Relaxed surfaces of Na3Pd4H9 (R-3m)

Miller indices refer to the conventional cell with roughly a = 5.0 Å, c = 21.3 Å. A slab's termination, or an adsorbate's site, needn't be the most stable one. Unless it was free, the lattice is the bulk crystal's, which may come from another functional.

A (10-17) slab (45 H, 15 Na and 20 Pd atoms), relaxed in r2SCAN:
80
Lattice="4.9992 0 0 -2.4996 12.3217 0 0 0 27.2145" pbc="T T F"
H -1.049 10.467 7.373
H -1.298 6.408 7.782
H 1.203 6.356 7.859
Na 2.491 8.558 7.951
Na -0.001 3.754 8.378
H -0.024 8.689 8.414
H 2.478 3.478 8.496
Na 2.512 12.106 8.558
H 0.037 12.218 8.595
Pd 2.507 1.732 8.681
Pd 2.484 5.526 8.707
Pd -0.06 10.414 8.667
Pd -0.065 6.998 8.915
H 1.137 1.782 9.777
H 3.882 1.778 9.774
H 3.849 5.351 9.797
H 1.267 5.193 9.887
H 1.188 10.261 9.962
H -1.227 10.208 10.279
H 0.045 7.196 10.848
H -2.45 12.227 11.044
Na -0.018 12.314 11.041
Pd 0.008 1.697 11.076
H 0.012 3.479 11.11
Na 2.516 3.491 11.089
Pd 0.025 5.269 11.126
Na 2.495 7.158 11.094
Pd -0.061 9.014 11.063
Pd 2.381 10.528 11.313
H 1.328 9.013 12.213
H -1.214 8.841 12.316
H 1.256 5.277 12.387
H 3.754 5.318 12.364
H 1.193 1.59 12.508
H 3.797 1.55 12.531
H 2.496 10.747 13.308
Pd -0.021 0.247 13.499
Na -0.013 3.531 13.566
Pd 2.518 5.31 13.638
Na 0.02 7.1 13.607
H 2.503 7.099 13.609
Pd 2.517 8.889 13.577
Na -0.014 10.67 13.649
Pd 2.48 1.636 13.719
H 2.5 3.456 13.898
H 1.294 0.321 14.689
H 3.691 0.285 14.71
H 1.254 8.921 14.826
H 3.785 5.366 14.899
H -1.248 8.883 14.852
H 1.327 5.173 15.004
Pd 2.373 3.673 15.906
Pd 2.503 0.179 16.139
Na 2.49 7.042 16.12
Pd 0.026 8.93 16.089
H 0.011 10.719 16.106
Na 2.515 10.709 16.125
Na -0.023 1.884 16.174
H 2.543 1.971 16.168
Pd -0.066 5.19 16.155
H 0.043 7.006 16.358
H 3.777 3.974 16.926
H 1.191 3.941 17.262
H 1.27 9.023 17.323
H 1.38 0.099 17.443
H 3.635 0.096 17.437
H -1.141 8.819 17.429
Pd -0.085 7.199 18.3
Pd 0.004 0.144 18.534
Pd -0.064 3.783 18.547
Pd 2.474 8.675 18.509
H 0.033 1.98 18.62
Na 2.508 2.09 18.655
H 2.471 10.718 18.718
H -0.027 5.508 18.802
Na -0.007 10.445 18.834
Na 2.479 5.636 19.258
H 1.185 7.851 19.347
H -1.317 7.78 19.436
H 3.938 3.727 19.835

A (01-12) slab (54 H, 18 Na and 24 Pd atoms), relaxed in r2SCAN:
96
Lattice="4.9992 0 0 0 15.2452 0 0 0 26.8412" pbc="T T F"
Na 0 0.227 7.512
H 2.5 15.227 7.453
H 0 5.233 7.922
Na 2.5 5.094 7.999
Na 2.5 12.695 8.037
H 0 13.016 7.958
H 1.237 1.824 8.737
H 3.762 1.824 8.737
H 1.247 9.39 8.774
H 3.752 9.39 8.774
Pd 2.5 0.502 9.065
Pd 0 2.941 9.087
Pd 2.5 8.127 9.112
Pd 0 10.534 9.099
H 1.294 6.891 9.244
H 3.705 6.891 9.244
H 1.249 14.525 9.411
H 3.75 14.525 9.411
Pd 0 5.654 9.524
Pd 0 13.276 9.608
H 1.199 4.178 9.83
H 3.801 4.178 9.83
H 1.191 11.747 9.81
H 3.808 11.747 9.81
Pd 2.5 3.016 10.333
Pd 2.5 10.618 10.332
H 2.5 1.033 10.801
Na 0 8.326 10.782
Na 0 0.743 10.918
H 2.5 8.792 10.935
H 0 6.011 11.263
Na 2.5 6.048 11.338
H 0 13.592 11.347
Na 2.5 13.615 11.416
H 2.5 3.568 11.946
Na 0 3.655 12
H 2.5 11.042 11.992
Na 0 11.205 12.033
Pd 2.5 1.285 12.698
Pd 2.5 8.951 12.681
H 1.222 7.76 12.893
H 3.777 7.76 12.893
H 1.225 0.116 12.991
H 3.774 0.116 12.991
Pd 0 6.413 13.092
Pd 0 13.997 13.165
H 1.252 5.191 13.392
H 3.747 5.191 13.392
H 1.247 12.759 13.45
H 3.752 12.759 13.45
Pd 2.5 3.953 13.676
Pd 2.5 11.537 13.749
H 1.275 2.588 13.851
H 3.724 2.588 13.851
H 1.277 10.19 13.948
H 3.722 10.19 13.948
Pd 0 1.419 14.144
Pd 0 8.999 14.16
Na 2.5 6.745 14.809
H 0 6.908 14.85
Na 2.5 14.295 14.841
H 0 14.382 14.895
Na 0 4.334 15.425
H 2.5 4.358 15.495
Na 0 11.902 15.503
H 2.5 11.939 15.578
Na 2.5 1.962 15.923
H 0 9.157 15.906
H 0 1.672 16.04
Na 2.5 9.623 16.059
Pd 0 7.332 16.509
Pd 0 14.934 16.508
H 1.309 6.203 17.031
H 3.69 6.203 17.031
H 1.301 13.772 17.011
H 3.698 13.772 17.011
Pd 2.5 4.673 17.233
Pd 2.5 12.296 17.317
H 1.251 3.425 17.43
H 3.748 3.425 17.43
H 1.206 11.059 17.597
H 3.793 11.059 17.597
Pd 2.5 7.416 17.742
Pd 0 9.823 17.729
Pd 0 2.202 17.776
Pd 2.5 15.009 17.754
H 1.263 0.881 18.104
H 3.737 0.881 18.104
H 1.252 8.56 18.067
H 3.747 8.56 18.067
Na 0 5.255 18.805
Na 0 12.856 18.842
H 2.5 4.934 18.883
H 2.5 12.717 18.919
Na 2.5 2.478 19.329
H 0 2.723 19.388

A (11-20) slab (45 H, 15 Na and 20 Pd atoms), relaxed in r2SCAN:
80
Lattice="7.6226 0 0 -3.2787 8.0141 0 0 0 27.3757" pbc="T T F"
H 4.201 2.402 7.42
H 5.052 6.081 7.534
H 1.926 1.722 7.724
Na 5.448 0.626 8.347
Na 5.809 4.023 8.298
H 3.148 4.839 8.376
H 0.579 3.565 8.534
Na -0.93 7.451 8.597
H 0.105 0.113 8.735
Pd 3.203 2.317 8.726
Pd 3.911 6.354 8.682
Pd 0.498 1.846 8.783
Pd 1.465 4.971 9.036
H 4.528 2.673 9.685
H 2.407 6.483 9.668
H 6.765 2.063 9.777
H -0.049 5.392 9.803
H 2.146 1.876 10.045
H -2.428 5.979 9.965
Pd 5.558 2.284 11.097
Na 3.608 4.533 11.106
Pd -1.202 5.723 11.124
H -0.779 7.491 11.098
Na 7.619 0.002 11.173
H 4.9 0.521 11.154
H -1.624 4.007 11.15
Pd 1.437 6.762 11.246
Na 0.732 3.364 11.26
Pd 3.058 1.081 11.431
H 4.132 2.445 12.307
H 0.237 5.543 12.299
H 6.753 1.985 12.42
H -2.419 5.978 12.411
H 1.711 1.431 12.455
H 2.605 6.483 12.493
Na 5.222 0.579 13.688
Pd 0.396 1.694 13.688
Pd 2.998 2.827 13.688
H 0.969 3.448 13.688
Na 5.962 3.964 13.688
H 3.383 4.518 13.688
Pd 1.329 5.18 13.688
Pd 3.948 6.248 13.688
Na -0.883 7.33 13.688
H 4.305 7.99 13.688
H 1.711 1.431 14.92
H 2.605 6.483 14.883
H 6.753 1.985 14.956
H -2.419 5.978 14.964
H 4.132 2.445 15.069
H 0.237 5.543 15.076
Pd 3.058 1.081 15.944
Na 0.732 3.364 16.115
Pd 1.437 6.762 16.13
Na 7.619 0.002 16.203
H 4.9 0.521 16.222
H -1.624 4.007 16.225
Pd 5.558 2.284 16.279
Na 3.608 4.533 16.27
Pd -1.202 5.723 16.252
H -0.779 7.491 16.278
H 2.146 1.876 17.331
H -2.428 5.979 17.411
H 6.765 2.063 17.599
H -0.049 5.392 17.573
H 4.528 2.673 17.691
H 2.407 6.483 17.707
Pd 1.465 4.971 18.34
H 0.105 0.113 18.641
Pd 0.498 1.846 18.593
Pd 3.203 2.317 18.65
Pd 3.911 6.354 18.694
H 0.579 3.565 18.842
Na -0.93 7.451 18.778
Na 5.448 0.626 19.028
H 3.148 4.839 19
Na 5.809 4.023 19.078
H 1.926 1.722 19.652
H 5.052 6.081 19.841
H 4.201 2.402 19.956

A (01-12) slab (27 H, 9 Na and 12 Pd atoms), relaxed in r2SCAN with the first 16 atoms held:
48
Lattice="4.9992 0 0 0 7.6226 0 0 0 26.3158" pbc="T T F"
H 0 5.983 11.417
Na 2.5 5.983 11.417
H 2.5 3.368 11.942
Na 0 3.602 12.002
Pd 2.5 1.33 12.632
H 1.221 0.137 12.941
H 3.778 0.137 12.941
Pd 0 6.413 13.152
H 1.25 5.164 13.421
H 3.749 5.164 13.421
Pd 2.5 3.914 13.689
H 1.279 2.567 13.9
H 3.721 2.567 13.9
Pd 0 1.375 14.21
Na 2.5 6.725 14.839
H 0 6.959 14.899
H 2.5 7.569 7.43
Na 0 0.189 7.513
H 0 5.343 7.969
Na 2.5 5.118 8.055
H 1.237 1.821 8.704
H 3.762 1.821 8.704
Pd 2.5 0.482 9.043
Pd 0 2.93 9.077
H 1.249 6.889 9.432
H 3.75 6.889 9.432
Pd 0 5.646 9.638
H 1.196 4.164 9.86
H 3.803 4.164 9.86
Pd 2.5 3.005 10.276
H 2.5 1.039 10.762
Na 0 0.734 10.887
Na 0 4.328 15.492
H 2.5 4.346 15.549
H 0 1.659 15.908
Na 2.5 2.033 16.063
Pd 0 7.38 16.561
H 1.306 6.23 17.062
H 3.693 6.23 17.062
Pd 2.5 4.726 17.294
H 1.208 3.498 17.613
H 3.791 3.498 17.613
Pd 0 2.263 17.737
Pd 2.5 7.448 17.791
H 1.25 0.99 18.055
H 3.749 0.99 18.055
H 2.5 5.166 18.868
Na 0 5.308 18.871

A (10-17) slab (45 H, 15 Na and 20 Pd atoms), relaxed in r2SCAN with the first 24 atoms held:
80
Lattice="4.9992 0 0 -2.4996 12.3217 0 0 0 27.0554" pbc="T T F"
Pd 2.5 10.485 11.279
H 2.5 12.26 11.316
H -1.279 8.976 12.209
H 1.279 8.976 12.209
H 1.25 5.324 12.368
H 3.749 5.324 12.368
H 1.221 1.672 12.527
H 3.778 1.672 12.527
H 2.5 10.71 13.42
Pd 0 0.164 13.456
Na 0 3.597 13.58
Pd 2.5 5.312 13.646
Na 0 7.099 13.607
H 2.5 7.099 13.607
Pd 2.5 8.886 13.569
Na 0 10.601 13.634
Pd 2.5 1.713 13.758
H 2.5 3.488 13.795
H 1.279 0.204 14.688
H 3.721 0.204 14.688
H -1.25 8.874 14.847
H 1.25 8.874 14.847
H 1.279 5.222 15.006
H 3.721 5.222 15.006
H -1.084 10.532 7.477
H 1.082 10.531 7.48
H -1.262 6.417 7.819
H 1.277 6.425 7.811
Na 2.502 8.629 7.981
Na 0.002 3.77 8.383
H 2.504 3.544 8.485
H -0.003 8.702 8.629
Na 2.499 12.17 8.578
H 2.499 0.011 8.717
Pd 2.5 1.794 8.733
Pd 2.504 5.56 8.709
Pd -0.002 10.482 8.677
Pd 0.01 6.98 8.914
H 1.134 1.801 9.832
H 3.865 1.805 9.831
H 1.218 5.288 9.848
H 3.776 5.271 9.853
H -1.224 10.372 9.963
H 1.216 10.371 9.97
H -0.001 7.185 10.907
Pd 0.001 8.966 11.017
Na 2.499 0.03 11.089
Pd 0 1.752 11.141
H -0.002 3.519 11.116
Na 2.498 3.53 11.1
Pd -0.002 5.291 11.132
Na 2.5 7.147 11.105
H 2.496 1.974 15.888
Pd 2.497 3.742 15.968
Pd 2.484 0.142 16.078
Na -0.025 1.825 16.111
Na 2.5 7.092 16.071
Pd -0.007 8.925 16.081
H -0.012 10.687 16.107
Na 2.49 10.689 16.12
Pd 0.051 5.313 16.246
H -0.022 7.076 16.286
H 1.033 3.825 16.948
H 1.331 0.073 17.379
H 3.616 0.07 17.386
H 3.396 3.657 17.414
H -1.235 8.922 17.365
H 1.203 8.954 17.356
H -0.115 5.422 18.263
Pd -0.045 7.233 18.33
Pd -0.123 3.592 18.373
Pd 4.969 0.127 18.541
Pd 2.468 8.663 18.506
Na 2.429 1.893 18.613
H 2.476 10.721 18.642
Na -0.027 10.448 18.821
H -0.054 1.907 18.932
Na 2.429 5.592 18.94
H -1.292 7.802 19.42
H 1.211 7.828 19.411

A (1 0 -1 10) slab (54 H, 18 Na and 24 Pd atoms), relaxed in r2SCAN:
96
Lattice="4.9992 0 0 0 16.0636 0 0 0 26.288" pbc="T T F"
H 4.859 15.213 7.056
H 3.984 10.151 7.445
Na 2.561 15.488 7.598
Pd 0.1 0.659 7.946
Na 2.514 8.324 8.247
Pd 0.013 13.801 8.167
Na 2.518 11.9 8.398
H 0.049 12.019 8.45
H 1.215 6.167 8.514
H 3.719 6.165 8.463
H 1.217 1.754 8.636
H 3.808 1.549 8.692
H 4.988 8.514 8.676
Pd 4.951 10.255 8.75
Na 4.986 3.664 9.222
H 1.355 13.991 9.279
H 3.681 13.99 9.312
Pd 2.487 5.489 9.507
Pd 4.959 6.973 9.474
H 2.524 3.499 9.586
Pd 2.502 1.77 9.866
H 1.185 10.299 10.074
H 2.493 16.052 10.202
H 3.778 10.355 10.367
Pd 2.498 14.227 10.545
Na 4.986 15.929 10.485
H 3.84 5.434 10.6
H 1.229 5.307 10.673
Na 4.978 12.504 10.819
H 2.526 12.47 10.913
H 1.235 1.98 11.136
H 3.747 1.954 11.11
H 0.034 7.455 11.363
Pd 4.939 9.287 11.353
Pd 2.397 10.778 11.354
Na 2.487 7.476 11.609
Pd 0.016 5.607 11.913
H 1.287 14.332 11.973
H 3.684 14.364 11.953
Na 2.51 3.872 12.134
H 4.986 3.869 12.189
Pd 4.994 2.135 12.416
H 1.271 9.404 12.545
Na 2.472 0.408 12.627
H 3.755 9.307 12.596
H 4.981 0.35 12.957
H 3.758 5.85 13.127
Pd 2.475 13.134 13.134
H 1.258 5.819 13.161
Pd 4.974 14.598 13.154
H 2.482 11.319 13.331
H 3.771 2.265 13.743
H 1.255 2.362 13.692
Na 4.972 11.261 13.661
Pd 2.494 9.533 13.872
H 2.487 7.8 14.099
Na 0.01 7.797 14.154
H 1.185 13.368 14.335
H 3.787 13.401 14.315
Pd 2.516 6.062 14.375
Na 4.987 4.193 14.679
Pd 4.897 0.891 14.934
Pd 2.439 2.382 14.935
H 2.533 4.214 14.925
H 1.248 9.715 15.178
H 3.734 9.688 15.152
H 0.026 15.263 15.375
Na 2.478 15.229 15.469
H 3.728 6.362 15.615
H 1.341 6.235 15.688
Pd 4.998 13.506 15.743
Na 2.486 11.803 15.803
H 1.278 1.313 15.921
H 4.992 11.681 16.086
H 3.685 1.37 16.214
Pd 0.003 9.898 16.422
H 0.025 8.17 16.702
Pd 2.459 4.696 16.814
Pd 4.987 6.18 16.781
H 1.181 13.742 16.976
H 3.854 13.742 17.009
Na 2.486 8.004 17.066
Pd 2.452 1.414 17.538
H 2.488 3.154 17.612
H 1.309 10.12 17.596
H 3.716 9.915 17.652
H 1.219 5.503 17.825
H 3.715 5.501 17.774
H 2.548 15.713 17.838
Na 0.019 15.832 17.89
Na 0.015 3.345 18.041
Pd 2.513 13.932 18.121
Pd 2.599 11.01 18.342
Na 0.061 12.244 18.69
H 1.485 1.517 18.843
H 2.359 12.52 19.232

A (11-23) slab (45 H, 15 Na and 20 Pd atoms), relaxed in r2SCAN with the first 30 atoms held:
80
Lattice="7.6226 0 0 1.6393 8.5023 0 0 0 26.6005" pbc="T T F"
Pd 8.053 5.796 11.296
H 3.368 0.068 11.408
H 4.207 4.316 11.353
Na 0.742 2.796 11.606
H 1.776 6.972 11.686
Pd 2.969 8.246 12.015
H 5.983 2.521 12.122
H 6.803 6.772 12.122
Pd 3.014 5.298 12.229
Na 3.602 2.245 12.638
H 4.207 6.571 12.558
H 0.976 4.973 12.837
H 7.76 0.725 12.891
Pd 5.553 7.748 12.948
H 5.164 0.474 13.3
Na 5.983 4.725 13.3
H 2.567 0.223 13.709
Pd 6.413 1.703 13.653
H 3.368 4.478 13.764
H 7.76 2.879 14.042
Na 8.365 7.206 13.962
Pd 1.33 4.153 14.371
H 5.164 2.679 14.478
H 5.983 6.93 14.478
Pd 1.375 1.205 14.585
H 2.567 2.478 14.914
Na 3.602 6.654 14.994
H 6.959 0.88 15.193
H 7.76 5.135 15.247
Pd 3.914 3.655 15.304
H 7.566 2.033 7.507
H 6.306 5.985 7.488
Na 5.052 1.975 7.877
Pd 4.742 5.324 7.886
H 3.123 4.746 8.086
H 1.729 0.546 8.431
Na 7.744 4.332 8.428
Pd 7.022 7.394 8.371
H 6.582 0.123 8.657
H 4.191 0.028 9.025
Pd 0.337 1.383 8.956
H 4.981 4.245 9.124
Na 2.369 6.922 9.053
H 1.747 2.601 9.281
H 6.72 2.377 9.719
Pd 2.959 3.836 9.664
Pd 2.928 0.895 9.82
H 7.668 6.565 9.776
H 4.087 2.249 10.15
Na 5.226 6.393 10.392
H 0.874 0.62 10.479
H 1.735 4.834 10.453
Pd 5.543 3.36 10.601
Na 5.941 0.323 10.934
H 6.802 4.573 10.965
Na 4.348 0.596 15.706
H 5.186 4.853 15.671
Pd 6.456 6.064 16.043
H 1.552 0.348 16.1
Na 6.72 3.051 16.232
H 2.618 4.567 16.186
H 7.974 7.118 16.475
H 4.331 2.826 16.742
Pd 7.449 0.225 16.76
Pd 1.464 5.654 16.965
H 5.32 6.936 17.14
H 2.837 6.612 17.444
H 7 5.142 17.467
H 6.058 0.978 17.585
Na 1.982 2.456 17.595
Pd 3.989 7.918 17.651
H 3.638 0.69 18.149
H 0.907 0.201 18.186
Na 4.269 4.884 18.167
Pd 4.824 1.951 18.358
H 1.307 4.8 18.565
Pd 7.357 4.1 18.713
Na 7.184 7.431 18.714
H 5.868 3.207 18.948
H 3.711 2.756 19.2

A (10-14) slab (36 H, 12 Na and 16 Pd atoms), relaxed in r2SCAN with the first 24 atoms held:
64
Lattice="4.9992 0 0 0 9.1157 0 0 0 27.774" pbc="T T F"
H 1.221 0.555 11.596
H 3.778 0.555 11.596
H 0 6.268 11.562
Na 2.5 6.104 11.739
Pd 0 7.966 12.08
H 1.25 4.112 12.436
H 3.749 4.112 12.436
Pd 2.5 0.259 12.792
Na 0 2.121 13.133
H 2.5 1.957 13.31
H 1.279 7.67 13.276
H 3.721 7.67 13.276
Pd 2.5 3.753 13.663
Na 0 5.483 14.111
H 2.5 5.483 14.111
Pd 2.5 7.214 14.56
H 1.279 3.297 14.947
H 3.721 3.297 14.947
H 2.5 9.009 14.913
Na 0 8.846 15.09
Pd 2.5 1.592 15.431
H 1.25 6.854 15.787
H 3.749 6.854 15.787
Pd 0 3.001 16.143
H 2.5 0.217 7.286
Na 0 8.88 7.41
Pd 2.5 1.766 7.937
Na 0 3.616 8.223
H 2.5 3.461 8.339
H 1.279 6.469 8.335
H 3.72 6.469 8.335
Pd 2.5 5.326 8.929
H 1.136 1.426 9.024
H 3.863 1.426 9.024
Pd 0 6.605 9.513
Na 2.5 8.417 9.568
H 0 8.332 9.784
H 1.176 4.853 9.988
H 3.824 4.853 9.988
Pd 0 0.991 10.258
H 0 2.7 10.728
Na 2.5 2.697 10.732
Pd 0 4.417 11.244
Na 2.5 4.761 16.542
H 1.197 1.478 16.718
H 3.802 1.478 16.718
H 0 4.716 16.704
Pd 0 6.588 17.023
Na 2.5 8.33 17.255
H 0 8.346 17.454
Pd 0 0.921 18.039
H 1.188 6.239 18.276
H 3.811 6.239 18.276
H 0 2.587 18.697
Pd 0 4.32 18.662
H 1.262 0.481 19.195
H 3.737 0.481 19.195
Na 2.5 2.526 19.224
Pd 2.5 5.698 19.318
H 1.268 4.553 19.841
H 3.731 4.553 19.841
Pd 2.5 8.586 19.865
Na 0 7.015 20.396
H 2.5 7.029 20.648

A (11-23) slab (45 H, 15 Na and 20 Pd atoms), relaxed in r2SCAN with the first 30 atoms held:
80
Lattice="7.6226 0 0 1.6393 8.5023 0 0 0 26.4937" pbc="T T F"
Pd 0.43 1.387 11.296
H 5.008 4.162 11.408
H 5.846 8.409 11.353
Na 2.381 6.889 11.606
H 1.776 2.563 11.686
Pd 2.969 3.837 12.015
H 6.803 2.363 12.122
H 7.623 6.614 12.122
Pd 3.014 0.889 12.229
H 4.207 2.162 12.558
Na 5.241 6.338 12.638
H 0.976 0.564 12.837
Pd 5.553 3.338 12.948
H 1.776 4.818 12.891
Na 5.983 0.316 13.3
H 6.803 4.567 13.3
H 4.207 4.316 13.709
Pd 8.053 5.796 13.653
H 3.368 0.068 13.764
Na 0.742 2.796 13.962
H 1.776 6.972 14.042
Pd 2.969 8.246 14.371
H 5.983 2.521 14.478
H 6.803 6.772 14.478
Pd 3.014 5.298 14.585
H 4.207 6.571 14.914
Na 3.602 2.245 14.994
H 7.76 0.725 15.247
H 0.976 4.973 15.193
Pd 5.553 7.748 15.304
H 0.647 2.236 7.403
H 1.6 6.316 7.514
H 6.115 1.771 7.585
Pd 4.642 0.894 7.892
Na 6.688 6.069 7.875
H 3.074 0.184 8.072
Na 0.138 0.065 8.328
Pd 7.138 3.013 8.257
H 3.453 4.83 8.356
H 8.328 4.24 8.51
Pd 2.033 5.593 8.922
Na 2.373 2.549 8.988
H 5.91 3.999 9.036
H 6.71 8.364 9.114
H 3.284 6.855 9.2
H 8.363 6.475 9.737
Pd 4.56 7.893 9.694
Pd 4.573 4.863 9.812
H 7.623 2.185 9.853
H 5.702 6.375 10.13
H 1.703 0.445 10.376
Na 5.247 1.979 10.368
H 2.677 4.746 10.401
Pd 7.173 7.457 10.586
Na 7.617 4.413 10.903
H 6.786 0.164 10.952
H 5.173 0.444 15.664
Na 5.994 4.687 15.703
Pd 6.454 1.662 16.034
H 2.566 0.171 16.101
H 3.23 4.392 16.059
Na 8.368 7.143 16.22
H 7.962 2.742 16.477
Pd 1.471 4.255 16.74
H 5.951 6.928 16.812
Pd 1.436 1.223 16.989
H 5.319 2.558 17.121
H 2.803 2.257 17.428
H 7.022 0.75 17.47
H 7.765 4.948 17.58
Na 3.608 6.548 17.55
Pd 4.003 3.551 17.653
Na 4.285 0.557 18.108
H 5.292 4.791 18.09
H 2.578 4.378 18.177
Pd 6.547 6.065 18.259
H 1.254 0.268 18.544
Na 7.126 3.017 18.721
Pd 8.9 8.18 18.72
H 7.335 7.466 19.061

A (21-34) slab (63 H, 21 Na and 28 Pd atoms), relaxed in r2SCAN with the first 45 atoms held:
112
Lattice="7.6226 0 0 3.2787 12.8138 0 0 0 25.5538" pbc="T T F"
Pd 3.709 5.877 10.746
H 5.894 9.242 10.947
H 9.125 10.864 10.926
Na 4.021 2.872 10.993
H 7.485 4.412 10.962
Pd 7.887 12.61 11.152
H 2.459 4.734 11.318
H 4.098 11.141 11.318
Pd 7.932 9.673 11.484
Na 8.52 6.597 11.644
H 6.647 0.227 11.69
H 5.055 5.057 11.674
H 6.694 11.418 11.71
Pd 1.209 3.591 11.891
Na 1.639 0.556 12.1
H 3.279 6.963 12.1
Pd 5.348 10.334 12.309
H 4.254 0.884 12.51
H 7.485 2.507 12.49
H 9.125 8.869 12.526
Na 5.66 7.328 12.556
Pd 6.248 4.253 12.716
H 2.459 2.784 12.882
H 4.098 9.191 12.882
Pd 6.293 1.315 13.048
H 6.694 9.513 13.237
Na 10.159 11.053 13.207
H 5.055 3.061 13.274
H 8.286 4.684 13.253
Pd 2.849 8.048 13.454
Na 3.279 5.012 13.663
H 4.918 11.419 13.663
Pd 3.709 1.977 13.873
H 7.485 0.511 14.089
H 5.894 5.341 14.073
H 9.125 6.963 14.053
Na 7.299 11.785 14.12
Pd 7.887 8.709 14.279
H 2.459 0.834 14.445
H 4.098 7.241 14.445
Pd 7.932 5.772 14.611
H 5.055 1.156 14.801
Na 0.897 2.696 14.77
H 6.694 7.518 14.837
H 9.926 9.14 14.817
Na 7.601 0.267 7.447
H 1.753 6.395 7.548
Na 4.419 6.517 7.817
H 5.794 2.096 7.889
H 9.788 8.677 7.865
H 2.959 0.276 8.139
H 1.098 2.089 8.097
H 7.307 7.943 8.067
Pd 3.754 9.312 8.133
H 5.485 9.412 8.206
Na 8.469 10.387 8.424
Pd 4.747 0.824 8.514
H 3.614 2.353 8.472
Pd 4.913 3.551 8.476
H 6.282 4.572 8.486
Na 1.572 4.361 8.749
Pd 8.863 7.401 8.731
H 3.316 10.771 8.98
H 9.229 12.541 9.002
Pd 2.139 1.38 9.198
H 4.023 4.753 9.287
H 7.793 6.176 9.299
Pd 6.3 8.39 9.414
Na 5.649 11.269 9.485
H 0.831 0.234 9.723
H 2.523 6.713 9.768
Na 6.955 2.181 10.04
H 8.161 8.504 10.032
Pd 6.402 5.449 10.055
H 5.161 6.915 10.109
Pd 10.464 11.916 10.25
H 3.274 0.66 10.322
H 1.636 2.501 10.442
Na 3.209 8.888 10.702
Na 5.005 9.5 15.013
Pd 4.488 12.524 15.126
H 3.311 3.082 15.303
H 1.673 4.931 15.339
Pd 5.349 6.509 15.523
H 7.812 9.828 15.616
Pd 6.115 0.119 15.684
H 3.016 11.502 15.697
Na 5.54 3.484 15.847
H 4.072 5.364 16.091
Pd 9.504 9.965 16.302
H 5.605 11.693 16.281
Na 2.635 7.159 16.441
H 7.951 12.24 16.368
Pd 2.765 4.227 16.508
H 0.936 0.754 16.598
H 6.511 5.775 16.726
H 4.907 7.775 16.727
Na 3.313 1.256 16.99
Pd 6.989 10.964 16.986
Pd 7.799 4.737 17.221
H 6.273 1.022 17.259
Pd 7.645 2.015 17.273
H 1.327 3.259 17.253
Na 7.234 7.923 17.436
H 2.895 9.155 17.516
H 3.772 3.604 17.63
H 1.894 5.317 17.551
Pd 4.589 9.342 17.58
H 8.502 10.4 17.677
H 6.765 3.447 17.815
H 6.16 9.836 18.078
Na 3.205 11.891 18.093

A (10-14) slab (36 H, 12 Na and 16 Pd atoms), relaxed in r2SCAN:
64
Lattice="4.9992 0 0 0 9.1157 0 0 0 28.2229" pbc="T T F"
H 1.647 7.771 7.268
H 2.614 5.69 7.597
Na 0.035 5.895 7.646
Pd 2.53 4.042 8.128
H 3.569 2.437 8.314
H 1.505 2.463 8.322
Pd 2.474 7.201 8.528
Na 0.038 0.041 8.822
H 2.527 8.845 8.901
Pd 2.525 1.709 9.444
H 2.477 3.94 9.832
H 3.626 6.75 9.867
Na 0.001 3.446 10.001
H 1.202 6.611 9.983
H 1.288 1.316 10.607
H 3.732 1.293 10.623
Pd 2.436 5.438 10.695
Pd 4.918 6.707 11.196
H 0.029 8.397 11.429
Na 2.476 8.485 11.353
H 3.738 4.767 11.625
H 1.268 4.715 11.695
Pd 4.998 0.985 11.888
Na 2.481 2.686 12.41
H 4.982 2.694 12.421
Pd 4.961 4.433 12.888
H 4.934 6.309 13.119
H 1.215 0.547 13.172
H 3.749 0.439 13.253
Na 2.436 6.172 13.51
Pd 4.901 8.008 13.806
H 1.19 4.114 14.118
H 3.69 4.111 14.105
Pd 2.401 0.217 14.417
Na 4.935 2.053 14.713
H 1.249 7.786 14.97
H 2.435 1.916 15.103
H 3.715 7.678 15.051
Pd 2.462 3.792 15.335
H 2.482 5.531 15.802
Na 4.98 5.539 15.813
Pd 2.498 7.24 16.334
H 3.768 3.51 16.528
H 1.239 3.458 16.598
H 2.529 8.943 16.794
Na 4.976 8.855 16.869
Pd 2.419 1.518 17.027
Pd 4.936 2.787 17.528
H 1.233 6.932 17.6
H 3.788 6.909 17.616
H 3.701 1.614 18.24
Na 2.501 4.779 18.222
H 1.127 1.475 18.356
H 4.976 4.285 18.391
Pd 0.025 6.516 18.779
H 0.027 8.495 19.321
Na 2.538 8.184 19.401
Pd 4.973 1.024 19.695
H 1.069 5.788 19.909
H 4.005 5.762 19.901
Pd 0.03 4.183 20.095
Na 2.535 2.33 20.577
H 0.115 2.535 20.626
H 4.146 0.454 20.955
